Relaxed structures: amorphous Nb0.6Ge0.4O2.3 on 4H-SiC

The learned potential PET-MAD made the insulator by melting and quenching. DFT then relaxed each cell, the stacks only partly.

A periodic stack with two interfaces, and hydrogen caps where the channel is cut (C120Ge12H24Nb18O81Si120), relaxed in r2SCAN:
375
Lattice="9.2284 5.328 0 -9.2284 5.328 0 0 0 51.1418" pbc="T T T"
Si 1.545 2.639 0.043
Si -1.528 2.666 0.047
Si -6.139 5.302 0.034
Si 3.125 5.348 0.038
Si 0.001 0.006 0.07
Si -4.591 2.651 0.087
Si 6.148 5.34 0.054
C -3.057 7.134 0.451
C 1.563 4.433 0.604
C 7.698 4.447 0.621
C -1.533 4.457 0.578
C -6.146 7.086 0.625
C 0.005 7.097 0.617
C 1.533 9.74 0.587
C -3.055 1.783 0.671
C 0.006 1.772 0.672
C -4.597 4.437 0.665
C 4.628 4.432 0.655
C 3.103 7.106 0.679
Si -3.073 1.778 2.539
Si 0.001 1.773 2.542
Si -4.609 4.439 2.53
Si -1.539 4.447 2.495
Si 1.544 4.439 2.506
Si 4.615 4.435 2.522
Si -6.149 7.102 2.513
Si -3.069 7.111 2.451
Si -0.002 7.102 2.499
Si 3.079 7.104 2.537
Si -1.537 9.764 2.516
Si 1.536 9.758 2.506
C -1.538 0.888 3.142
C 1.538 0.888 3.142
C -6.152 3.552 3.142
C -3.076 3.552 3.142
C 0 3.552 3.142
C 3.076 3.552 3.142
C 6.152 3.552 3.142
C -4.614 6.216 3.142
C -1.538 6.216 3.142
C 1.538 6.216 3.142
C 4.614 6.216 3.142
C 0 8.88 3.142
Si -1.538 0.888 5.036
Si 1.538 0.888 5.036
Si -6.152 3.552 5.036
Si -3.076 3.552 5.036
Si 0 3.552 5.036
Si 3.076 3.552 5.036
Si 6.152 3.552 5.036
Si -4.614 6.216 5.036
Si -1.538 6.216 5.036
Si 1.538 6.216 5.036
Si 4.614 6.216 5.036
Si 0 8.88 5.036
C -3.076 1.776 5.666
C 0 1.776 5.666
C 3.076 1.776 5.666
C -7.69 4.44 5.666
C -4.614 4.44 5.666
C -1.538 4.44 5.666
C 1.538 4.44 5.666
C 4.614 4.44 5.666
C 7.69 4.44 5.666
C -3.076 7.104 5.666
C 0 7.104 5.666
C 3.076 7.104 5.666
Si -3.076 1.776 7.554
Si 0 1.776 7.554
Si 3.076 1.776 7.554
Si -7.69 4.44 7.554
Si -4.614 4.44 7.554
Si -1.538 4.44 7.554
Si 1.538 4.44 7.554
Si 4.614 4.44 7.554
Si 7.69 4.44 7.554
Si -3.076 7.104 7.554
Si 0 7.104 7.554
Si 3.076 7.104 7.554
C 0 0 8.178
C -4.614 2.664 8.178
C -1.538 2.664 8.178
C 1.538 2.664 8.178
C 4.614 2.664 8.178
C -6.152 5.328 8.178
C -3.076 5.328 8.178
C 0 5.328 8.178
C 3.076 5.328 8.178
C 6.152 5.328 8.178
C -1.538 7.992 8.178
C 1.538 7.992 8.178
Si 0 0 10.071
Si -4.614 2.664 10.071
Si -1.538 2.664 10.071
Si 1.538 2.664 10.071
Si 4.614 2.664 10.071
Si -6.152 5.328 10.071
Si -3.076 5.328 10.071
Si 0 5.328 10.071
Si 3.076 5.328 10.071
Si 6.152 5.328 10.071
Si -1.538 7.992 10.071
Si 1.538 7.992 10.071
C -3.076 1.776 10.702
C 0 1.776 10.702
C 3.076 1.776 10.702
C -7.69 4.44 10.702
C -4.614 4.44 10.702
C -1.538 4.44 10.702
C 1.538 4.44 10.702
C 4.614 4.44 10.702
C 7.69 4.44 10.702
C -3.076 7.104 10.702
C 0 7.104 10.702
C 3.076 7.104 10.702
H -3.076 1.776 11.772
H 0 1.776 11.772
H 3.076 1.776 11.772
H -7.69 4.44 11.772
H -4.614 4.44 11.772
H -1.538 4.44 11.772
H 1.538 4.44 11.772
H 4.614 4.44 11.772
H 7.69 4.44 11.772
H -3.076 7.104 11.772
H 0 7.104 11.772
H 3.076 7.104 11.772
H -3.076 1.776 15.632
H 0 1.776 15.632
H 3.076 1.776 15.632
H -7.69 4.44 15.632
H -4.614 4.44 15.632
H -1.538 4.44 15.632
H 1.538 4.44 15.632
H 4.614 4.44 15.632
H 7.69 4.44 15.632
H -3.076 7.104 15.632
H 0 7.104 15.632
H 3.076 7.104 15.632
C -3.076 1.776 16.702
C 0 1.776 16.702
C 3.076 1.776 16.702
C -7.69 4.44 16.702
C -4.614 4.44 16.702
C -1.538 4.44 16.702
C 1.538 4.44 16.702
C 4.614 4.44 16.702
C 7.69 4.44 16.702
C -3.076 7.104 16.702
C 0 7.104 16.702
C 3.076 7.104 16.702
Si 0 0 17.333
Si -4.614 2.664 17.333
Si -1.538 2.664 17.333
Si 1.538 2.664 17.333
Si 4.614 2.664 17.333
Si -6.152 5.328 17.333
Si -3.076 5.328 17.333
Si 0 5.328 17.333
Si 3.076 5.328 17.333
Si 6.152 5.328 17.333
Si -1.538 7.992 17.333
Si 1.538 7.992 17.333
C 0 0 19.227
C -4.614 2.664 19.227
C -1.538 2.664 19.227
C 1.538 2.664 19.227
C 4.614 2.664 19.227
C -6.152 5.328 19.227
C -3.076 5.328 19.227
C 0 5.328 19.227
C 3.076 5.328 19.227
C 6.152 5.328 19.227
C -1.538 7.992 19.227
C 1.538 7.992 19.227
Si -3.076 1.776 19.85
Si 0 1.776 19.85
Si 3.076 1.776 19.85
Si -7.69 4.44 19.85
Si -4.614 4.44 19.85
Si -1.538 4.44 19.85
Si 1.538 4.44 19.85
Si 4.614 4.44 19.85
Si 7.69 4.44 19.85
Si -3.076 7.104 19.85
Si 0 7.104 19.85
Si 3.076 7.104 19.85
C -3.076 1.776 21.738
C 0 1.776 21.738
C 3.076 1.776 21.738
C -7.69 4.44 21.738
C -4.614 4.44 21.738
C -1.538 4.44 21.738
C 1.538 4.44 21.738
C 4.614 4.44 21.738
C 7.69 4.44 21.738
C -3.076 7.104 21.738
C 0 7.104 21.738
C 3.076 7.104 21.738
Si -1.538 0.888 22.369
Si 1.538 0.888 22.369
Si -6.152 3.552 22.369
Si -3.076 3.552 22.369
Si 0 3.552 22.369
Si 3.076 3.552 22.369
Si 6.152 3.552 22.369
Si -4.614 6.216 22.369
Si -1.538 6.216 22.369
Si 1.538 6.216 22.369
Si 4.614 6.216 22.369
Si 0 8.88 22.369
C -1.538 0.888 24.262
C 1.538 0.888 24.262
C -6.152 3.552 24.262
C -3.076 3.552 24.262
C 0 3.552 24.262
C 3.076 3.552 24.262
C 6.152 3.552 24.262
C -4.614 6.216 24.262
C -1.538 6.216 24.262
C 1.538 6.216 24.262
C 4.614 6.216 24.262
C 0 8.88 24.262
Si 0 1.779 24.881
Si 3.071 1.776 24.898
Si -4.615 4.44 24.889
Si -1.548 4.445 24.93
Si 1.535 4.442 24.922
Si 4.614 4.443 24.878
Si 7.687 4.437 24.862
Si -3.078 7.096 24.921
Si 0.002 7.104 24.883
Si 3.071 7.096 24.868
Si 6.158 7.099 24.892
Si 1.537 9.765 24.891
C -0.007 1.779 26.74
C 3.064 7.079 26.725
C -1.551 9.757 26.718
C 3.062 1.776 26.79
C -4.638 4.425 26.767
C 4.612 4.446 26.75
C 0.002 7.111 26.756
C 6.161 7.089 26.79
C 1.525 9.761 26.788
C 1.523 4.445 26.856
C -1.574 4.453 26.868
C -3.088 7.088 26.865
Si 9.199 5.331 27.329
Si 4.595 7.958 27.318
Si 1.511 2.642 27.439
Si -1.531 2.652 27.431
Si 4.586 2.687 27.391
Si -6.173 5.322 27.389
Si 3.094 5.327 27.412
Si 6.16 5.302 27.368
Si -0.028 5.366 27.447
Si -1.52 8.004 27.369
Si 1.558 7.973 27.384
Si -3.158 5.295 27.521
O 9.028 5.372 28.948
O 4.493 7.852 28.928
O -1.428 2.623 29.05
O 4.5 2.872 29.017
O 6.226 5.109 29.035
O -6.191 5.314 29.025
O 1.663 7.827 29.024
O -1.33 8.162 29.017
O 1.395 2.576 29.062
O 3.293 5.377 29.068
O -0.089 5.637 29.08
O -3.422 5.23 29.181
Ge 7.742 4.558 29.973
Ge -4.896 5.059 30.17
Nb -0.04 2.141 30.337
Nb 3.317 7.26 30.342
Nb 4.521 4.202 30.401
Nb 0.014 7.05 30.373
O -0.27 9.014 31.027
O -5.407 3.602 31.073
O 6.245 3.682 31.097
O 8.033 5.987 31.15
O 4.393 5.995 31.194
O 1.637 6.805 31.269
O -0.075 3.431 31.453
O 3.293 3.356 31.499
O -4.946 6.221 31.481
O 1.353 0.992 31.594
O -1.298 6.64 31.596
Ge 2.86 1.73 32.111
Nb -1.956 8.102 32.809
Nb -0.25 10.34 32.783
O 7.216 4.771 33.201
O -0.111 8.561 33.427
O 2.874 1.987 33.846
O -2.909 7.399 34.02
O 0.42 0.655 34.219
Ge 1.745 1.435 35.06
O -6.752 5.529 36.047
O 0.929 2.558 36.138
O -1.872 1.56 36.204
Nb -0.617 2.044 37.234
Nb -7.346 5.032 37.818
O 0.1 0.449 37.975
O 1.911 8.667 38.035
O -1.381 3.153 38.623
O -6.228 5.839 39.078
O -3.483 5.009 39.298
Ge -2.633 3.543 39.757
O 5.423 7.514 39.893
O 4.295 2.489 40.293
Nb -4.785 5.861 40.389
O 3.568 5.117 40.942
O -5.58 4.523 41.346
O -2.084 3.854 41.355
Nb 4.78 6.559 41.37
Ge 3.535 3.463 41.498
O 6.161 4.992 41.665
O 2.079 2.617 41.923
O -3.798 6.297 42.022
O 3.387 7.487 42.26
O 5.926 7.212 42.708
O -7.479 5.203 42.822
O -0.397 2.524 42.91
O 4.342 3.623 43.115
Nb -2.098 3.301 43.233
Nb -6.019 3.829 43.211
Nb 1.21 1.573 43.308
Nb 6.123 4.135 43.286
O -2.135 7.879 43.442
O -4.315 4.097 43.647
Ge -3.053 6.337 43.573
O -1.863 5.109 43.843
O -0.046 0.643 44.662
O 2.367 2.167 44.651
O 2.451 7.917 44.711
O 6.475 5.19 44.758
O -1.972 2.526 44.993
O -4.079 6.713 44.959
O -6.378 4.885 45.227
Ge -5.708 6.475 45.536
Nb -1.431 0.909 45.808
Nb 2.5 8.497 46.444
O 0.948 6.996 46.913
O -0.117 1.776 47.101
O 7.742 4.647 47.105
O 6.202 6.886 47.147
O -5.06 4.072 47.162
O -5.755 7.051 47.179
O 4.712 4.425 47.308
O 3.327 6.943 47.422
O 1.167 9.462 47.442
O 2.071 4.263 47.625
Ge 3.513 3.288 47.952
Nb 4.984 6.09 48.131
Nb 1.577 6.025 48.301
Ge -0.391 9.379 48.255
Ge -0.034 1.894 48.766
Ge -4.689 4.336 48.799
O -3.264 5.16 49.429
O -1.165 8.267 49.4
O -0.057 0.143 49.492
O 1.435 2.47 49.534
O -1.415 2.609 49.549
O 4.298 2.803 49.465
O 0.167 5.361 49.475
O 1.61 7.676 49.519
O -4.522 2.682 49.554
O -6.053 5.151 49.55
O 3.244 5.484 49.556
O 6.085 5.451 49.585
Si -1.456 8.041 51.03
Si 4.565 2.697 51.064
Si -3.088 5.318 51.075
Si 0.026 5.331 51.107
Si 1.569 7.925 51.121

A periodic stack with two interfaces, and hydrogen caps where the channel is cut (C120Ge12H24Nb18O81Si120), relaxed in r2SCAN:
375
Lattice="9.2284 5.328 0 -9.2284 5.328 0 0 0 48.0899" pbc="T T T"
Si 1.496 2.654 0.018
Si 6.176 5.29 -0.001
Si -1.545 7.993 0.037
Si 1.512 8.04 0.001
Si 4.609 7.975 0.003
Si -1.543 2.635 0.112
Si 9.194 5.336 0.087
C -4.633 4.446 0.538
C 3.037 1.755 0.617
C -1.537 4.431 0.645
C 4.591 4.45 0.581
C 1.533 4.455 0.559
C -3.102 7.083 0.562
C -0.004 7.102 0.622
C 3.053 7.129 0.629
C 6.135 7.081 0.635
C -0.007 1.771 0.697
C -7.718 4.46 0.655
C -1.543 9.754 0.693
Si -7.693 4.445 2.525
Si -4.619 4.445 2.479
Si -1.537 4.442 2.522
Si 1.54 4.445 2.489
Si 4.609 4.444 2.492
Si -6.161 7.094 2.504
Si -3.082 7.096 2.488
Si 0.003 7.103 2.51
Si 3.071 7.107 2.509
Si 6.147 7.095 2.52
Si -1.538 9.765 2.543
Si 0.004 1.772 2.55
C -1.538 0.888 3.142
C 1.538 0.888 3.142
C -6.152 3.552 3.142
C -3.076 3.552 3.142
C 0 3.552 3.142
C 3.076 3.552 3.142
C 6.152 3.552 3.142
C -4.614 6.216 3.142
C -1.538 6.216 3.142
C 1.538 6.216 3.142
C 4.614 6.216 3.142
C 0 8.88 3.142
Si -1.538 0.888 5.036
Si 1.538 0.888 5.036
Si -6.152 3.552 5.036
Si -3.076 3.552 5.036
Si 0 3.552 5.036
Si 3.076 3.552 5.036
Si 6.152 3.552 5.036
Si -4.614 6.216 5.036
Si -1.538 6.216 5.036
Si 1.538 6.216 5.036
Si 4.614 6.216 5.036
Si 0 8.88 5.036
C -3.076 1.776 5.666
C 0 1.776 5.666
C 3.076 1.776 5.666
C -7.69 4.44 5.666
C -4.614 4.44 5.666
C -1.538 4.44 5.666
C 1.538 4.44 5.666
C 4.614 4.44 5.666
C 7.69 4.44 5.666
C -3.076 7.104 5.666
C 0 7.104 5.666
C 3.076 7.104 5.666
Si -3.076 1.776 7.554
Si 0 1.776 7.554
Si 3.076 1.776 7.554
Si -7.69 4.44 7.554
Si -4.614 4.44 7.554
Si -1.538 4.44 7.554
Si 1.538 4.44 7.554
Si 4.614 4.44 7.554
Si 7.69 4.44 7.554
Si -3.076 7.104 7.554
Si 0 7.104 7.554
Si 3.076 7.104 7.554
C 0 0 8.178
C -4.614 2.664 8.178
C -1.538 2.664 8.178
C 1.538 2.664 8.178
C 4.614 2.664 8.178
C -6.152 5.328 8.178
C -3.076 5.328 8.178
C 0 5.328 8.178
C 3.076 5.328 8.178
C 6.152 5.328 8.178
C -1.538 7.992 8.178
C 1.538 7.992 8.178
Si 0 0 10.071
Si -4.614 2.664 10.071
Si -1.538 2.664 10.071
Si 1.538 2.664 10.071
Si 4.614 2.664 10.071
Si -6.152 5.328 10.071
Si -3.076 5.328 10.071
Si 0 5.328 10.071
Si 3.076 5.328 10.071
Si 6.152 5.328 10.071
Si -1.538 7.992 10.071
Si 1.538 7.992 10.071
C -3.076 1.776 10.702
C 0 1.776 10.702
C 3.076 1.776 10.702
C -7.69 4.44 10.702
C -4.614 4.44 10.702
C -1.538 4.44 10.702
C 1.538 4.44 10.702
C 4.614 4.44 10.702
C 7.69 4.44 10.702
C -3.076 7.104 10.702
C 0 7.104 10.702
C 3.076 7.104 10.702
H -3.076 1.776 11.772
H 0 1.776 11.772
H 3.076 1.776 11.772
H -7.69 4.44 11.772
H -4.614 4.44 11.772
H -1.538 4.44 11.772
H 1.538 4.44 11.772
H 4.614 4.44 11.772
H 7.69 4.44 11.772
H -3.076 7.104 11.772
H 0 7.104 11.772
H 3.076 7.104 11.772
H -3.076 1.776 15.632
H 0 1.776 15.632
H 3.076 1.776 15.632
H -7.69 4.44 15.632
H -4.614 4.44 15.632
H -1.538 4.44 15.632
H 1.538 4.44 15.632
H 4.614 4.44 15.632
H 7.69 4.44 15.632
H -3.076 7.104 15.632
H 0 7.104 15.632
H 3.076 7.104 15.632
C -3.076 1.776 16.702
C 0 1.776 16.702
C 3.076 1.776 16.702
C -7.69 4.44 16.702
C -4.614 4.44 16.702
C -1.538 4.44 16.702
C 1.538 4.44 16.702
C 4.614 4.44 16.702
C 7.69 4.44 16.702
C -3.076 7.104 16.702
C 0 7.104 16.702
C 3.076 7.104 16.702
Si 0 0 17.333
Si -4.614 2.664 17.333
Si -1.538 2.664 17.333
Si 1.538 2.664 17.333
Si 4.614 2.664 17.333
Si -6.152 5.328 17.333
Si -3.076 5.328 17.333
Si 0 5.328 17.333
Si 3.076 5.328 17.333
Si 6.152 5.328 17.333
Si -1.538 7.992 17.333
Si 1.538 7.992 17.333
C 0 0 19.227
C -4.614 2.664 19.227
C -1.538 2.664 19.227
C 1.538 2.664 19.227
C 4.614 2.664 19.227
C -6.152 5.328 19.227
C -3.076 5.328 19.227
C 0 5.328 19.227
C 3.076 5.328 19.227
C 6.152 5.328 19.227
C -1.538 7.992 19.227
C 1.538 7.992 19.227
Si -3.076 1.776 19.85
Si 0 1.776 19.85
Si 3.076 1.776 19.85
Si -7.69 4.44 19.85
Si -4.614 4.44 19.85
Si -1.538 4.44 19.85
Si 1.538 4.44 19.85
Si 4.614 4.44 19.85
Si 7.69 4.44 19.85
Si -3.076 7.104 19.85
Si 0 7.104 19.85
Si 3.076 7.104 19.85
C -3.076 1.776 21.738
C 0 1.776 21.738
C 3.076 1.776 21.738
C -7.69 4.44 21.738
C -4.614 4.44 21.738
C -1.538 4.44 21.738
C 1.538 4.44 21.738
C 4.614 4.44 21.738
C 7.69 4.44 21.738
C -3.076 7.104 21.738
C 0 7.104 21.738
C 3.076 7.104 21.738
Si -1.538 0.888 22.369
Si 1.538 0.888 22.369
Si -6.152 3.552 22.369
Si -3.076 3.552 22.369
Si 0 3.552 22.369
Si 3.076 3.552 22.369
Si 6.152 3.552 22.369
Si -4.614 6.216 22.369
Si -1.538 6.216 22.369
Si 1.538 6.216 22.369
Si 4.614 6.216 22.369
Si 0 8.88 22.369
C -1.538 0.888 24.262
C 1.538 0.888 24.262
C -6.152 3.552 24.262
C -3.076 3.552 24.262
C 0 3.552 24.262
C 3.076 3.552 24.262
C 6.152 3.552 24.262
C -4.614 6.216 24.262
C -1.538 6.216 24.262
C 1.538 6.216 24.262
C 4.614 6.216 24.262
C 0 8.88 24.262
Si -0.004 1.774 24.889
Si 3.083 1.783 24.897
Si -4.614 4.443 24.887
Si -1.532 4.444 24.898
Si 1.547 4.44 24.891
Si 4.619 4.436 24.883
Si 7.692 4.44 24.878
Si -3.081 7.103 24.919
Si 0.005 7.098 24.902
Si 3.08 7.101 24.891
Si 6.152 7.096 24.888
Si 1.536 9.764 24.867
C 4.644 4.434 26.744
C 1.541 9.761 26.732
C -0.005 1.771 26.792
C 3.09 1.791 26.796
C 1.579 4.439 26.776
C -4.61 4.452 26.772
C -1.512 4.45 26.793
C 0.026 7.088 26.822
C 3.093 7.097 26.793
C 6.155 7.085 26.774
C -1.519 9.763 26.752
C -3.076 7.106 26.854
Si -4.606 2.667 27.378
Si -1.55 2.662 27.386
Si 1.541 2.661 27.376
Si -6.164 5.341 27.35
Si -3.066 5.322 27.429
Si 0.056 5.305 27.429
Si 3.144 5.317 27.404
Si 6.17 5.295 27.394
Si -1.514 7.994 27.396
Si 1.572 7.994 27.384
Si 0.011 10.643 27.365
Si 4.611 2.703 27.483
O -1.69 2.732 29.029
O 1.444 2.665 29.011
O -4.525 2.752 29.017
O 6.222 5.106 29.036
O -6.383 5.332 28.976
O 3.324 5.284 29.027
O -1.443 8.121 29.02
O 1.684 8.125 29.048
O 0.034 10.527 29.032
O 4.529 2.912 29.108
O -3.082 5.17 29.084
O 0.224 5.244 29.086
Ge -3.115 3.532 29.728
Ge 0.959 3.976 30.042
Nb 1.626 9.687 30.081
Nb -1.586 9.533 30.302
Nb 4.411 4.407 30.437
O 2.435 4.097 31.057
O 6.154 3.602 31.157
O 4.891 6.05 31.175
O 0.07 9.176 31.195
O -0.191 3.52 31.259
O 7.54 5.97 31.274
O -3.223 3.3 31.441
O -6.483 4.549 31.545
O 1.049 1.049 32.186
Nb 6.344 6.915 32.265
Ge 0.147 2.494 32.643
O 4.157 3.991 32.693
O 1.449 5.891 32.67
Ge 2.446 4.411 32.959
Nb -7.301 5.057 33.284
O -1.389 2.235 33.378
O 2.281 8.424 33.442
O 1.323 3.268 33.681
O 5.562 6.126 33.814
Nb 1.76 6.892 34.234
O 0.369 10.101 34.339
O 2.983 5.256 34.541
O -6.188 5.8 34.497
Nb 5.082 4.415 34.584
O -2.28 9.194 34.64
O -0.005 7.325 34.818
O -4.586 7.814 34.836
Ge -0.651 8.939 35.132
O 2.733 7.618 35.826
Nb -5.171 6.668 36.157
O 4.873 4.667 36.387
O -0.322 9.138 36.853
O -5.81 4.853 36.977
O -3.454 6.46 37.028
O 3.286 2.583 37.198
Nb 3.214 8.396 37.371
O -4.21 2.557 37.695
O 2.788 5.84 37.861
Nb 3.839 4.495 38.134
O 1.758 8.336 38.558
Ge -2.881 6.652 38.678
Nb -0.144 8.733 38.673
O -1.178 7.15 38.809
O 7.733 4.613 39.096
O 5.224 5.44 39.075
Ge 5.715 7.099 39.084
O -1.79 1.96 39.36
O -3.896 7.866 39.389
O -3.068 5.099 39.48
O 3.127 3.722 39.777
O 0.576 9.906 40.273
O -4.278 2.657 40.397
Nb -0.996 0.594 40.462
O -5.943 4.974 40.487
Nb -4.216 4.478 40.868
Nb 4.191 2.776 41.021
O 0.395 1.298 41.481
Ge -7.37 5.537 41.554
O 2.837 1.784 41.738
O 6.943 5.676 41.721
O -3.726 6.576 41.678
O 4.85 4.104 42.145
O -3.72 4.249 42.661
O -7.156 4.541 42.934
Nb 5.946 5.178 43.341
Ge -3.536 5.913 43.332
O -1.946 6.041 44.021
O 2.878 3.469 44.137
O 4.697 6.221 44.169
O -4.928 6.289 44.239
O 7.618 6.106 44.314
O -2.704 9.066 44.263
O -0.749 3.626 44.422
O 2.773 8.021 44.361
O 1.287 1.072 44.487
O -0.08 9.193 44.51
Nb 1.681 9.531 44.923
Nb -0.348 1.92 45.14
Nb 3.012 2.098 45.142
Ge -1.436 5.002 45.364
Ge 3.629 6.932 45.414
Ge -1.513 9.59 45.602
O -2.884 5.093 46.383
O -6.45 5.298 46.354
O -0.111 5.402 46.421
O 3.041 5.585 46.384
O 1.363 2.545 46.464
O 4.297 2.651 46.471
O 6.362 5.145 46.471
O 9.056 5.374 46.498
O 4.64 7.898 46.456
O -1.5 8.074 46.504
O 1.539 8.249 46.48
O -1.435 2.531 46.584
Si -6.22 5.313 48.011
Si -3.055 5.284 48.03
Si 3.064 5.383 48.036
Si 4.556 2.657 48.079
Si -0.024 5.341 48.074
